Relaxed structures from a DFT study of interstitial Au in GeSi3 (P-4m2)

They can include metastable forms and reference structures, such as a clean host or a free molecule. Learned potentials proposed many of the starting structures, and made any amorphous part.

A periodic cell (AuGe12Si36, charge +1), relaxed in r2SCAN:
49
Lattice="-3.8855 -7.7711 -5.4926 3.8855 -7.7711 5.4926 -7.7711 3.8855 5.4926" pbc="T T T"
Si -1.935 -9.703 -2.734
Si -5.92 -5.843 -2.683
Si -1.946 -5.818 -2.694
Si -1.978 -11.659 -1.428
Si -5.829 -7.796 -1.386
Si -1.937 -7.773 -1.395
Si -5.793 -3.874 -1.415
Si -1.927 -3.862 -1.393
Ge -0.07 -11.6 0.001
Ge -7.764 -7.78 0.018
Ge -3.878 -7.772 -0.001
Ge 0.002 -7.749 0.006
Ge -7.707 -3.928 0.01
Ge -3.866 -3.884 0.004
Ge 0.008 -3.872 0.013
Ge -0.044 -0.024 0
Si -3.877 -9.716 1.378
Si -0.001 -9.68 1.405
Si -7.776 -5.852 1.415
Si -3.867 -5.831 1.386
Si -0.007 -5.815 1.4
Si -3.853 -1.947 1.395
Si 0.021 -1.944 1.418
Si -0.112 -13.575 1.477
Si -7.665 -1.955 1.495
Si -5.834 -9.714 2.683
Si -1.947 -9.718 2.732
Si -5.812 -5.767 2.706
Si -1.943 -5.828 2.747
Si 1.932 -5.821 2.736
Si -1.926 -1.948 2.748
Si 1.929 -9.708 2.754
Si -5.731 -1.944 2.813
Si -5.807 -11.727 3.999
Si -5.855 -7.706 4.005
Si -1.923 -7.783 4.06
Si 1.921 -7.755 4.063
Si -5.819 -3.89 4.112
Si -1.946 -3.892 4.079
Si -5.815 -0.003 4.116
Au -5.823 -9.723 5.53
Ge -3.841 -7.756 5.491
Ge -0.002 -7.781 5.498
Ge -3.876 -3.897 5.492
Ge -0.015 -3.886 5.487
Si -3.918 -5.827 6.893
Si -0.02 -5.832 6.871
Si -3.912 -1.959 6.88
Si -1.961 -5.899 8.196

A periodic cell (AuGe12Si36, charge -1), relaxed in r2SCAN:
49
Lattice="-3.8855 -7.7711 -5.4926 3.8855 -7.7711 5.4926 -7.7711 3.8855 5.4926" pbc="T T T"
Si -5.824 -5.824 -2.754
Au -3.947 -7.783 -2.716
Si -1.929 -3.898 -1.471
Si -1.91 -11.642 -1.439
Si -1.86 -7.751 -1.36
Si -5.805 -3.892 -1.417
Si -5.95 -7.785 -1.313
Ge -3.839 -11.648 -0.014
Ge -7.753 -3.886 -0.019
Ge -3.846 -3.899 -0.027
Ge -3.887 -7.762 0.096
Si 0.021 -13.542 1.289
Si 0.023 -2.015 1.289
Si -3.849 -9.726 1.418
Si 0.028 -9.719 1.377
Si -7.757 -5.804 1.411
Si -3.85 -5.796 1.427
Si 0.035 -5.822 1.387
Si -3.863 -1.969 1.378
Si -7.738 -1.936 1.372
Si -5.793 -9.71 2.724
Si -1.901 -9.719 2.744
Si -9.691 -5.825 2.733
Si -5.792 -5.8 2.729
Si -1.894 -5.825 2.749
Si -5.796 -1.953 2.725
Si -1.94 -1.977 2.733
Si -9.675 -1.917 2.699
Si -5.79 -11.662 4.018
Si -5.774 -7.753 4.024
Si 1.936 -7.788 4.036
Si -5.808 -0.013 4.048
Si -1.893 -7.776 4.068
Si -5.804 -3.877 4.089
Si -1.906 -3.889 4.075
Ge -7.718 -7.706 5.41
Ge -7.76 -0.073 5.402
Ge -3.849 -7.773 5.457
Ge 0.038 -7.787 5.494
Ge -7.703 -3.878 5.542
Ge -3.853 -3.886 5.487
Ge -3.97 -0.007 5.587
Si -3.864 -5.839 6.869
Si 0.028 -5.833 6.862
Si -3.884 -1.973 6.922
Si -5.808 -5.848 8.204
Si -1.91 -5.842 8.202
Si -5.821 -1.944 8.247
Ge -3.858 -3.891 10.861

A periodic cell (AuGe12Si36, atomic moments summing to 0.4 μB), relaxed in r2SCAN:
49
Lattice="-3.8855 -7.7711 -5.4926 3.8855 -7.7711 5.4926 -7.7711 3.8855 5.4926" pbc="T T T"
Si -5.83 -5.819 -2.752
Au -3.943 -7.781 -2.711
Si -1.943 -3.898 -1.463
Si -1.921 -11.646 -1.437
Si -5.799 -3.886 -1.417
Si -5.961 -7.777 -1.303
Si -1.837 -7.756 -1.346
Ge -3.842 -11.652 -0.01
Ge -7.75 -3.886 -0.027
Ge -3.853 -3.886 -0.02
Ge -3.882 -7.762 0.084
Si 0.015 -13.531 1.277
Si 0.028 -2.023 1.278
Si -3.848 -9.732 1.412
Si 0.026 -9.725 1.393
Si -7.748 -5.798 1.406
Si -3.849 -5.792 1.417
Si 0.03 -5.822 1.398
Si -3.862 -1.954 1.38
Si -7.737 -1.949 1.371
Si -5.794 -9.712 2.725
Si -1.907 -9.715 2.747
Si -9.686 -5.825 2.731
Si -5.792 -5.81 2.73
Si -1.903 -5.825 2.748
Si -5.799 -1.953 2.724
Si -1.937 -1.966 2.736
Si -9.68 -1.931 2.699
Si -5.783 -11.663 4.024
Si -5.765 -7.761 4.035
Si 1.928 -7.788 4.037
Si -5.81 -0.007 4.038
Si -1.903 -7.773 4.071
Si -5.79 -3.88 4.075
Si -1.897 -3.888 4.076
Ge -7.723 -7.698 5.402
Ge -7.765 -0.082 5.398
Ge -3.847 -7.776 5.472
Ge 0.029 -7.784 5.488
Ge -7.674 -3.884 5.547
Ge -3.846 -3.889 5.476
Ge -3.991 -0.01 5.592
Si -3.862 -5.835 6.866
Si 0.027 -5.837 6.861
Si -3.879 -1.983 6.918
Si -5.802 -5.846 8.206
Si -1.913 -5.836 8.198
Si -5.819 -1.943 8.244
Ge -3.862 -3.891 10.863

A periodic cell (AuGe12Si36, charge +1), relaxed in r2SCAN:
49
Lattice="-3.8855 -7.7711 -5.4926 3.8855 -7.7711 5.4926 -7.7711 3.8855 5.4926" pbc="T T T"
Si -5.799 -5.864 -2.755
Si -1.974 -5.893 -2.767
Si -1.933 -11.701 -1.437
Si -5.78 -7.794 -1.413
Si -1.932 -7.82 -1.428
Si -2.094 -3.984 -1.375
Si -5.837 -3.911 -1.423
Ge -3.85 -7.801 -0.007
Ge -7.754 -3.848 0.014
Ge -7.631 -7.722 0.091
Ge 0.013 -3.983 0.14
Ge -3.965 -3.902 0.07
Si -0.045 -9.793 1.318
Si -0.001 -13.666 1.353
Si -3.874 -9.749 1.378
Si 0.006 -5.963 1.419
Si -3.87 -5.875 1.403
Si -7.736 -5.773 1.429
Si 0.022 -1.968 1.402
Si -7.753 -1.889 1.418
Si -3.861 -1.947 1.408
Si -1.938 -9.758 2.717
Si -5.797 -9.741 2.74
Si 1.848 -9.7 2.675
Si -9.693 -5.866 2.737
Si -1.934 -5.874 2.744
Si -1.912 -1.959 2.738
Si -5.796 -5.85 2.756
Si -5.781 -1.965 2.767
Au -7.74 0.624 3.153
Si -5.798 -11.658 4.093
Si -5.824 -7.806 4.056
Si -1.919 -7.822 4.051
Si 1.946 -7.81 4.061
Si -5.808 -3.912 4.071
Si -1.894 -3.908 4.05
Si -5.652 -0.081 4.193
Ge -7.764 -7.85 5.446
Ge -3.868 -7.754 5.423
Ge -3.847 -3.755 5.415
Ge 0.012 -7.811 5.464
Ge -7.761 -3.954 5.451
Ge 0.027 -3.91 5.472
Ge -7.765 3.817 5.454
Si -3.864 -5.726 6.698
Si 0.07 -5.869 6.836
Si -3.855 -1.919 6.919
Si -1.807 -5.794 8.214
Si -5.817 -1.984 8.229

A periodic cell (AuGe12Si36, charge +1), relaxed in r2SCAN:
49
Lattice="-3.8855 -7.7711 -5.4926 3.8855 -7.7711 5.4926 -7.7711 3.8855 5.4926" pbc="T T T"
Si -5.788 -5.89 -2.733
Si -1.81 -11.722 -1.505
Si -5.838 -3.901 -1.457
Si -5.817 -7.819 -1.422
Si -1.913 -7.802 -1.448
Si -1.941 -3.924 -1.437
Ge -3.81 -11.245 -0.392
Ge -3.869 -7.621 -0.081
Ge -3.892 -3.835 -0.054
Ge -7.747 -7.776 -0.004
Ge -7.737 -3.886 0.001
Ge -0.039 -3.93 0.02
Si -3.815 -9.493 1.32
Si -3.892 -1.899 1.323
Si 0.014 -13.623 1.383
Si 0.018 -9.716 1.362
Si -0.017 -5.87 1.387
Si -7.739 -5.833 1.383
Si -3.898 -5.749 1.365
Si -7.74 -1.956 1.397
Si 0.013 -1.968 1.368
Au -4.73 -11.756 1.834
Si -5.848 -9.671 2.738
Si -1.916 -9.714 2.7
Si -9.686 -5.859 2.7
Si -5.81 -5.865 2.737
Si -1.958 -5.862 2.7
Si -9.69 -1.979 2.717
Si -5.795 -1.996 2.728
Si -1.958 -1.927 2.651
Si -1.972 -7.786 4.036
Si 1.959 -7.816 4.016
Si -1.967 -3.883 3.961
Si -5.782 -7.78 4.114
Si -5.794 -3.935 4.071
Si -5.833 -11.736 4.157
Si -5.848 -0.149 4.173
Ge -0.008 -7.784 5.362
Ge -7.735 -7.789 5.495
Ge -3.848 -7.796 5.5
Ge 3.841 -7.786 5.483
Ge -7.75 -3.898 5.457
Ge -3.837 -3.903 5.473
Si -3.872 -5.86 6.877
Si -3.873 -1.952 6.855
Si -0.004 -6.159 7.052
Si -5.819 -5.875 8.198
Si -5.817 -2.006 8.176
Si -2.025 -6.024 8.344

A periodic cell (AuGe12Si36, atomic moments summing to 0.4 μB), relaxed in r2SCAN:
49
Lattice="-3.8855 -7.7711 -5.4926 3.8855 -7.7711 5.4926 -7.7711 3.8855 5.4926" pbc="T T T"
Si -5.815 -5.824 -2.745
Si -1.942 -5.812 -2.732
Si -1.94 -11.638 -1.421
Si -5.819 -7.775 -1.427
Si -1.967 -7.77 -1.442
Si -5.823 -3.894 -1.416
Si -1.94 -3.866 -1.424
Ge -7.758 -7.759 -0.02
Ge -3.884 -7.795 -0.017
Ge -7.754 -3.873 0
Ge -3.877 -3.893 -0.017
Ge -11.557 -3.806 0.082
Si 0.002 -5.676 1.233
Si 0.017 -13.513 1.415
Si -3.901 -9.734 1.377
Si -0.002 -9.63 1.398
Si -7.773 -5.823 1.382
Si -3.911 -5.849 1.352
Si -3.883 -1.989 1.424
Si -7.783 -1.95 1.417
Si 0.015 -1.887 1.407
Si -5.826 -9.704 2.742
Si -1.982 -9.74 2.744
Si -9.706 -5.828 2.733
Si -5.829 -5.827 2.719
Si -2.001 -5.794 2.707
Si -5.827 -1.938 2.737
Si -1.934 -1.945 2.744
Au -0.007 -7.402 2.945
Si -5.819 -3.884 4.042
Si -5.789 0.027 4.036
Si -5.805 -11.636 4.086
Si -5.849 -7.755 4.07
Si -1.944 -3.889 4.072
Si -2.088 -7.819 4.152
Si 2.071 -7.786 4.178
Ge -7.773 -3.818 5.4
Ge -7.74 0.162 5.4
Ge -7.777 -7.712 5.482
Ge -3.889 -3.877 5.471
Ge 0.002 -3.898 5.468
Ge -3.983 -7.752 5.572
Ge -0.01 -7.793 5.607
Si -3.884 -5.791 6.903
Si 0.011 -5.801 6.905
Si -3.863 -1.935 6.859
Si -1.926 -5.795 8.225
Si -5.773 -1.887 8.21
Si -5.804 -5.81 8.257

A periodic cell (AuGe12Si36, charge -1), relaxed in r2SCAN:
49
Lattice="-3.8855 -7.7711 -5.4926 3.8855 -7.7711 5.4926 -7.7711 3.8855 5.4926" pbc="T T T"
Si -5.811 -5.754 -2.792
Si -1.969 -5.816 -2.755
Si -2.001 -9.722 -2.748
Si -5.833 -7.694 -1.469
Si -2.039 -11.634 -1.358
Si -1.951 -7.764 -1.424
Si -5.858 -3.863 -1.404
Si -1.975 -3.875 -1.408
Ge -0.035 -11.627 -0.019
Ge -0.016 -7.78 -0.001
Ge -3.893 -7.74 -0.019
Ge -7.809 -3.904 0.018
Ge -3.919 -3.886 0.012
Ge -0.037 -3.9 0.013
Si -0.003 -13.569 1.359
Si -3.904 -9.679 1.446
Si -0.022 -9.708 1.411
Si -0.101 -5.854 1.398
Si -7.82 -5.847 1.403
Si -3.952 -5.832 1.384
Si -7.801 -1.95 1.396
Si -3.939 -1.968 1.446
Si -0.048 -1.934 1.378
Si -2.016 -5.88 2.698
Si -5.877 -5.843 2.726
Si -5.831 -9.698 2.814
Si -1.941 -9.688 2.776
Si 1.914 -9.69 2.759
Si -5.881 -1.962 2.766
Si -1.967 -1.93 2.754
Si 1.638 -5.835 2.933
Si -1.947 -3.932 4.029
Si -5.856 -11.655 4.101
Si -1.976 -7.764 4.111
Si -5.853 -7.748 4.098
Si -5.867 -3.915 4.068
Si -5.865 -0.012 4.088
Si 1.83 -7.788 4.159
Ge -3.908 -3.982 5.416
Ge -3.903 0.041 5.444
Ge -3.925 -7.765 5.516
Ge 3.836 -7.757 5.48
Ge -0.068 -7.803 5.578
Ge -0.057 -3.871 5.552
Si -2.369 -1.928 5.759
Si -3.901 -5.834 6.91
Si -0.023 -5.827 6.92
Au -4.173 -2.092 7.24
Si -1.967 -5.826 8.261

A periodic cell (AuGe12Si36, atomic moments summing to 0.4 μB), relaxed in r2SCAN:
49
Lattice="-3.8855 -7.7711 -5.4926 3.8855 -7.7711 5.4926 -7.7711 3.8855 5.4926" pbc="T T T"
Si -5.807 -5.857 -2.751
Si -1.966 -5.894 -2.746
Si -1.915 -11.697 -1.426
Si -5.788 -7.787 -1.404
Si -1.922 -7.82 -1.416
Si -5.833 -3.909 -1.42
Si -2.079 -3.973 -1.34
Ge -3.851 -7.797 0.001
Ge -7.761 -3.859 -0.007
Ge -7.654 -7.731 0.086
Ge 0.002 -3.951 0.115
Ge -3.969 -3.909 0.084
Si 0.004 -13.659 1.377
Si -0.012 -9.768 1.35
Si -3.872 -9.748 1.382
Si -3.882 -5.876 1.423
Si 0.021 -5.916 1.426
Si -7.738 -5.779 1.414
Si 0.026 -1.956 1.408
Si -7.758 -1.889 1.402
Si -3.868 -1.944 1.409
Si -1.928 -9.754 2.72
Si -5.803 -9.75 2.736
Si 1.897 -9.717 2.705
Si -9.685 -5.863 2.744
Si -1.923 -5.859 2.738
Si -1.91 -1.944 2.731
Si -5.813 -5.848 2.763
Si -5.786 -1.957 2.764
Au -7.766 0.344 2.961
Si -1.916 -7.808 4.039
Si -1.886 -3.893 4.036
Si -5.808 -11.674 4.074
Si -5.835 -7.806 4.053
Si 1.953 -7.814 4.073
Si -5.805 -3.9 4.068
Si -5.68 -0.049 4.177
Ge -3.868 -7.739 5.401
Ge -3.836 -3.762 5.402
Ge -7.753 -7.832 5.479
Ge 0.01 -7.799 5.473
Ge -7.745 -3.929 5.472
Ge 0.032 -3.912 5.472
Ge -7.755 3.835 5.466
Si -3.867 -5.714 6.728
Si 0.04 -5.857 6.861
Si -3.853 -1.926 6.903
Si -1.868 -5.808 8.212
Si -5.801 -1.983 8.24

A periodic cell (AuGe24Si72, atomic moments summing to 0.3 μB), relaxed in r2SCAN:
97
Lattice="7.7711 0 -10.9852 3.8855 11.6566 -5.4926 7.7711 3.8855 10.9852" pbc="T T T"
Au 11.579 11.648 -13.681
Si 9.709 7.759 -12.382
Si 9.563 11.661 -12.281
Si 13.678 11.657 -12.321
Ge 11.652 7.77 -10.987
Ge 11.635 11.654 -10.88
Si 7.764 2.037 -9.647
Si 11.646 5.834 -9.578
Si 7.765 5.85 -9.582
Si 7.752 9.69 -9.55
Si 15.536 13.619 -9.561
Si 11.647 9.686 -9.541
Si 9.737 1.97 -8.243
Si 9.704 5.827 -8.244
Si 9.698 9.705 -8.222
Si 13.596 9.7 -8.223
Si 5.818 3.908 -6.885
Si 9.705 3.899 -6.891
Si 5.831 7.761 -6.909
Si 9.697 7.766 -6.894
Si 13.589 7.765 -6.884
Si 5.851 11.662 -6.927
Si 9.705 11.66 -6.894
Si 13.585 11.657 -6.895
Ge 7.764 3.888 -5.496
Ge 11.641 3.889 -5.489
Ge 7.762 7.763 -5.492
Ge 11.639 7.771 -5.494
Ge 7.766 11.655 -5.493
Ge 11.644 11.658 -5.496
Ge 15.526 11.656 -5.496
Si 3.888 9.627 -4.168
Si 3.871 1.97 -4.058
Si 7.765 1.98 -4.053
Si 3.879 5.81 -4.08
Si 7.759 5.83 -4.082
Si 11.642 5.838 -4.086
Si 7.781 9.713 -4.093
Si 11.645 9.724 -4.092
Si 15.534 9.719 -4.089
Si 11.643 13.601 -4.084
Si 15.522 13.602 -4.09
Si 13.583 5.834 -2.755
Si 5.856 9.677 -2.751
Si 13.586 9.723 -2.761
Si 5.817 1.945 -2.733
Si 9.71 1.948 -2.731
Si 5.82 5.82 -2.743
Si 9.702 5.828 -2.746
Si 9.71 9.714 -2.748
Si 9.708 13.596 -2.74
Si 13.584 13.6 -2.748
Si 17.443 13.564 -2.742
Si 1.947 3.901 -1.415
Si 5.817 3.89 -1.395
Si 9.704 3.895 -1.394
Si 13.569 3.895 -1.421
Si 5.827 7.758 -1.394
Si 9.7 7.775 -1.406
Si 13.567 7.789 -1.426
Si 9.726 11.657 -1.402
Si 13.594 11.661 -1.406
Ge 15.527 7.849 -0.07
Ge 3.877 3.889 0.001
Ge 7.76 3.884 0.007
Ge 11.646 3.888 0.006
Ge 7.765 7.761 0.002
Ge 11.641 7.77 -0.006
Ge 11.662 11.654 0.002
Ge 15.536 11.662 -0.009
Ge 7.834 11.649 0.064
Si 3.892 1.949 1.401
Si 7.757 5.828 1.414
Si 11.634 5.837 1.405
Si 7.766 9.691 1.426
Si 11.649 9.712 1.404
Si 11.643 13.602 1.406
Si 5.815 5.825 2.75
Si 9.698 5.822 2.749
Si 9.708 9.69 2.746
Si 13.597 9.71 2.732
Si 9.705 13.6 2.749
Si 13.55 5.86 2.759
Si 13.581 13.585 2.75
Si 5.806 3.887 4.095
Si 9.668 3.887 4.09
Si 9.706 7.762 4.097
Si 9.682 11.645 4.069
Ge 11.643 11.568 5.428
Ge 7.739 3.888 5.498
Ge 7.763 7.769 5.494
Ge 11.645 7.759 5.492
Ge 11.533 3.881 5.584
Si 7.758 5.835 6.903
Si 9.7 5.839 8.241
Si 9.71 9.715 8.229
Ge 7.774 3.889 10.897

A periodic cell (AuGe24Si72, charge +1), relaxed in r2SCAN:
97
Lattice="7.7711 0 -10.9852 3.8855 11.6566 -5.4926 7.7711 3.8855 10.9852" pbc="T T T"
Si 9.704 7.791 -12.399
Si 9.734 11.667 -12.39
Si 13.607 11.678 -12.384
Ge 7.772 0.025 -10.981
Ge 7.775 3.908 -10.973
Ge 7.779 7.79 -10.978
Ge 11.643 7.801 -11.001
Ge 11.668 11.668 -10.985
Ge 7.861 11.691 -10.9
Si 11.571 5.83 -9.651
Si 7.789 1.964 -9.577
Si 7.759 5.849 -9.576
Si 7.786 9.717 -9.555
Si 11.647 9.73 -9.58
Si 15.533 13.62 -9.558
Si 5.853 1.955 -8.234
Si 9.723 1.962 -8.23
Si 9.692 5.85 -8.23
Si 5.844 9.711 -8.216
Si 9.724 9.73 -8.215
Si 13.578 9.763 -8.227
Si 5.818 3.903 -6.9
Si 9.685 3.907 -6.891
Si 5.83 7.775 -6.876
Si 9.718 7.788 -6.883
Si 13.569 7.823 -6.893
Si 5.822 11.666 -6.894
Si 9.714 11.683 -6.884
Si 13.589 11.692 -6.875
Ge 3.897 3.918 -5.476
Ge 7.749 3.899 -5.49
Ge 3.886 7.794 -5.479
Ge 7.774 7.777 -5.485
Ge 11.648 7.82 -5.472
Ge 7.764 11.659 -5.496
Ge 11.651 11.712 -5.47
Ge 15.541 11.651 -5.489
Ge 11.557 3.94 -5.403
Si 3.889 1.99 -4.056
Si 7.771 1.954 -4.093
Si 7.77 5.84 -4.086
Si 3.891 5.856 -4.077
Si 3.884 9.742 -4.091
Si 7.77 9.722 -4.091
Si 15.546 9.7 -4.103
Si 11.659 9.763 -4.08
Si 15.551 13.595 -4.097
Si 11.655 13.662 -4.058
Si 11.648 5.896 -4.05
Si 5.825 9.746 -2.755
Si 9.715 9.737 -2.754
Si 13.611 9.723 -2.755
Si 17.484 13.615 -2.751
Si 1.942 1.963 -2.724
Si 5.838 1.964 -2.739
Si 9.704 1.957 -2.74
Si 5.834 5.855 -2.741
Si 9.699 5.862 -2.729
Si 13.593 5.857 -2.718
Si 17.483 9.728 -2.749
Si 13.628 13.598 -2.74
Si 1.938 3.907 -1.399
Si 5.829 3.907 -1.413
Si 9.724 3.903 -1.419
Si 13.615 3.896 -1.411
Si 5.812 7.809 -1.417
Si 9.717 7.81 -1.405
Si 13.609 7.801 -1.395
Si 9.707 11.662 -1.402
Si 13.619 11.656 -1.406
Ge 3.886 3.873 -0.016
Ge 7.777 3.915 -0.034
Ge 11.667 3.862 -0.027
Ge 11.664 7.787 -0.011
Ge 7.761 7.927 -0.037
Ge 11.664 11.618 -0.029
Ge 7.774 11.703 0.004
Si 7.78 5.94 1.238
Si 11.745 5.816 1.332
Si 3.877 1.941 1.397
Si 11.656 9.708 1.408
Si 7.764 9.791 1.44
Si 11.666 13.478 1.454
Si 5.674 5.931 2.696
Si 9.87 5.917 2.694
Si 5.799 1.946 2.757
Si 13.593 9.732 2.75
Si 9.721 9.752 2.753
Si 9.711 13.601 2.761
Au 7.762 4.862 3.42
Si 5.658 3.845 4.15
Si 9.876 3.843 4.139
Si 9.745 7.813 4.09
Si 9.714 11.673 4.11
Ge 7.772 7.752 5.467
Ge 7.76 3.811 5.697
Si 7.767 5.85 6.94

A periodic cell (AuGe24Si72, charge -1), relaxed in r2SCAN:
97
Lattice="7.7711 0 -10.9852 3.8855 11.6566 -5.4926 7.7711 3.8855 10.9852" pbc="T T T"
Si 9.725 9.716 -13.733
Si 9.732 7.721 -12.432
Si 9.738 11.723 -12.446
Si 13.625 11.665 -12.407
Ge 7.78 3.884 -10.988
Ge 11.691 7.744 -11.003
Ge 11.69 11.676 -11.005
Si 9.307 9.721 -10.714
Si 7.762 1.977 -9.571
Si 7.775 5.818 -9.58
Si 11.668 5.811 -9.59
Si 11.701 9.709 -9.587
Si 15.486 13.592 -9.572
Au 7.519 9.601 -9.224
Si 9.723 1.949 -8.254
Si 9.722 5.826 -8.25
Si 5.832 5.855 -8.226
Si 9.781 9.71 -8.196
Si 13.652 9.71 -8.242
Si 5.82 3.908 -6.9
Si 9.714 3.886 -6.904
Si 9.719 7.761 -6.898
Si 13.591 7.766 -6.899
Si 13.592 11.646 -6.89
Si 9.718 11.652 -6.89
Si 5.747 7.757 -6.832
Si 5.751 11.662 -6.833
Ge 7.768 3.896 -5.501
Ge 11.65 3.875 -5.49
Ge 11.648 7.746 -5.485
Ge 7.753 7.771 -5.512
Ge 7.753 11.642 -5.507
Ge 15.53 11.644 -5.484
Ge 11.649 11.66 -5.48
Ge 3.842 7.715 -5.433
Si 3.879 1.927 -4.086
Si 7.755 1.952 -4.1
Si 3.868 5.772 -4.072
Si 7.773 5.835 -4.096
Si 11.664 5.81 -4.077
Si 3.873 9.705 -4.098
Si 7.761 9.704 -4.096
Si 11.648 9.699 -4.1
Si 15.531 9.694 -4.088
Si 11.665 13.596 -4.074
Si 15.553 13.593 -4.09
Si 5.821 1.931 -2.751
Si 5.83 5.813 -2.756
Si 5.818 9.709 -2.754
Si 9.705 9.714 -2.756
Si 13.581 9.703 -2.752
Si 1.934 1.906 -2.736
Si 9.673 1.934 -2.74
Si 9.712 5.823 -2.746
Si 13.603 5.822 -2.734
Si 9.715 13.594 -2.74
Si 13.612 13.595 -2.744
Si 1.939 3.855 -1.409
Si 5.828 3.875 -1.409
Si 9.701 3.88 -1.401
Si 13.584 3.883 -1.388
Si 5.855 7.756 -1.419
Si 9.713 7.773 -1.413
Si 13.601 7.768 -1.396
Si 9.722 11.649 -1.399
Si 13.584 11.646 -1.415
Ge 15.532 11.576 -0.058
Ge 3.885 3.871 -0.008
Ge 7.763 3.877 0.006
Ge 11.642 3.885 0.007
Ge 7.782 7.771 0.001
Ge 11.649 7.771 -0.004
Ge 7.778 11.654 0.004
Ge 11.657 11.663 0.016
Ge 15.5 3.919 0.057
Si 3.895 1.928 1.392
Si 7.766 5.825 1.401
Si 11.65 5.834 1.401
Si 7.814 9.711 1.409
Si 11.673 9.71 1.405
Si 11.554 13.591 1.436
Si 5.826 5.82 2.75
Si 9.705 5.817 2.746
Si 13.608 5.895 2.715
Si 9.741 9.704 2.756
Si 9.633 13.594 2.759
Si 13.322 13.594 2.932
Si 5.833 3.879 4.098
Si 9.713 3.876 4.09
Si 9.708 7.755 4.094
Si 9.7 11.646 4.102
Ge 11.668 3.931 5.444
Ge 7.773 3.863 5.509
Ge 7.758 7.757 5.492
Ge 11.655 7.75 5.492
Si 7.77 5.815 6.898
Si 9.717 9.649 8.219

A periodic cell (AuGe24Si72, atomic moments summing to 0.4 μB), relaxed in r2SCAN:
97
Lattice="7.7711 0 -10.9852 3.8855 11.6566 -5.4926 7.7711 3.8855 10.9852" pbc="T T T"
Au 11.584 11.648 -13.687
Si 9.706 7.762 -12.386
Si 9.571 11.661 -12.28
Si 13.682 11.655 -12.321
Ge 11.649 7.766 -10.988
Ge 11.64 11.658 -10.883
Si 7.77 2.033 -9.652
Si 7.762 5.848 -9.582
Si 11.646 5.827 -9.579
Si 7.753 9.691 -9.559
Si 11.647 9.682 -9.552
Si 15.535 13.612 -9.563
Si 9.736 1.975 -8.236
Si 9.703 5.838 -8.24
Si 9.699 9.709 -8.226
Si 13.593 9.706 -8.225
Si 5.817 3.897 -6.89
Si 9.704 3.903 -6.891
Si 5.828 7.757 -6.909
Si 9.699 7.77 -6.89
Si 13.594 7.767 -6.885
Si 5.846 11.658 -6.923
Si 9.703 11.657 -6.893
Si 13.587 11.656 -6.894
Ge 7.76 3.886 -5.491
Ge 11.637 3.888 -5.487
Ge 7.76 7.766 -5.492
Ge 11.644 7.772 -5.493
Ge 7.764 11.659 -5.488
Ge 11.644 11.663 -5.494
Ge 15.53 11.653 -5.494
Si 3.884 9.624 -4.167
Si 3.866 1.963 -4.063
Si 7.76 1.971 -4.053
Si 3.877 5.805 -4.088
Si 7.764 5.827 -4.087
Si 11.639 5.832 -4.091
Si 7.781 9.709 -4.098
Si 11.645 9.72 -4.098
Si 15.534 9.714 -4.089
Si 11.648 13.601 -4.086
Si 15.517 13.595 -4.096
Si 13.581 5.837 -2.756
Si 5.855 9.682 -2.752
Si 13.584 9.725 -2.759
Si 17.481 9.719 -2.753
Si 5.812 1.949 -2.729
Si 9.709 1.952 -2.728
Si 5.82 5.82 -2.749
Si 9.703 5.829 -2.739
Si 9.712 9.715 -2.745
Si 13.586 13.6 -2.741
Si 17.438 13.575 -2.742
Si 1.944 3.9 -1.415
Si 5.815 3.891 -1.396
Si 9.71 3.892 -1.386
Si 13.577 3.892 -1.425
Si 5.822 7.755 -1.403
Si 9.701 7.773 -1.402
Si 13.571 7.785 -1.426
Si 9.727 11.657 -1.405
Si 13.597 11.657 -1.402
Ge 15.527 7.852 -0.061
Ge 3.875 3.892 0.002
Ge 7.759 3.888 0.007
Ge 11.657 3.891 0.008
Ge 7.758 7.763 0.001
Ge 11.645 7.775 -0.004
Ge 11.659 11.655 0.003
Ge 15.539 11.664 -0.003
Ge 7.839 11.651 0.064
Si 3.889 1.95 1.4
Si 7.759 5.826 1.411
Si 11.632 5.836 1.402
Si 7.766 9.686 1.421
Si 11.647 9.711 1.403
Si 11.648 13.596 1.405
Si 5.822 1.944 2.749
Si 9.706 9.698 2.749
Si 13.594 9.71 2.738
Si 9.706 13.6 2.747
Si 5.815 5.83 2.751
Si 9.698 5.83 2.756
Si 13.555 5.857 2.753
Si 13.587 13.588 2.752
Si 5.801 3.886 4.091
Si 9.665 3.885 4.091
Si 9.707 7.767 4.101
Si 9.686 11.646 4.071
Ge 11.642 11.573 5.434
Ge 7.735 3.885 5.499
Ge 7.763 7.768 5.501
Ge 11.651 7.761 5.495
Ge 11.532 3.885 5.58
Si 7.759 5.826 6.9
Si 9.698 5.842 8.246
Ge 7.771 3.889 10.905

A periodic cell (AuGe12Si36, charge +1), relaxed in r2SCAN:
49
Lattice="-3.8855 -7.7711 -5.4926 3.8855 -7.7711 5.4926 -7.7711 3.8855 5.4926" pbc="T T T"
Ge -3.892 -7.778 -5.467
Si -5.828 -5.935 -2.755
Si -1.925 -9.715 -2.702
Si -2.02 -5.85 -2.664
Si -5.804 -3.983 -1.503
Si -1.939 -11.658 -1.374
Si -1.858 -3.857 -1.428
Si -5.797 -7.803 -1.336
Si -1.934 -7.788 -1.347
Ge -3.863 -11.662 0.047
Ge 0.001 -11.648 0.021
Ge -7.752 -7.753 0.039
Ge 0.015 -7.766 0.041
Ge -7.901 -3.966 -0.025
Ge -3.718 -3.973 0.016
Ge -3.864 -7.78 0.061
Ge 0.024 -3.88 0.051
Au -5.801 -2.595 0.536
Si -0.009 -13.606 1.403
Si -3.889 -9.722 1.43
Si 0.006 -9.713 1.413
Si -7.763 -5.831 1.445
Si 0.012 -5.835 1.438
Si 0.037 -1.94 1.432
Si -3.845 -5.86 1.464
Si -7.923 -1.872 1.459
Si -3.709 -1.876 1.51
Si -5.837 -9.656 2.749
Si -1.936 -9.749 2.741
Si -1.912 -5.868 2.81
Si -5.813 -5.761 2.765
Si 1.953 -5.817 2.774
Si -1.831 -1.984 2.864
Si -5.835 -1.858 2.906
Si -5.894 -11.604 4.043
Si -1.943 -7.829 4.14
Si 1.953 -7.759 4.099
Si -5.848 -7.72 4.084
Si -1.914 -3.936 4.15
Si -5.817 -3.848 4.139
Si -5.809 0.104 4.147
Ge 0.039 -7.753 5.527
Ge -3.935 -7.722 5.512
Ge -3.869 -3.856 5.521
Si -3.892 -5.79 6.898
Si -0.003 -5.825 6.921
Si -3.889 -1.92 6.909
Si -5.823 -5.802 8.243
Si -1.956 -5.786 8.238
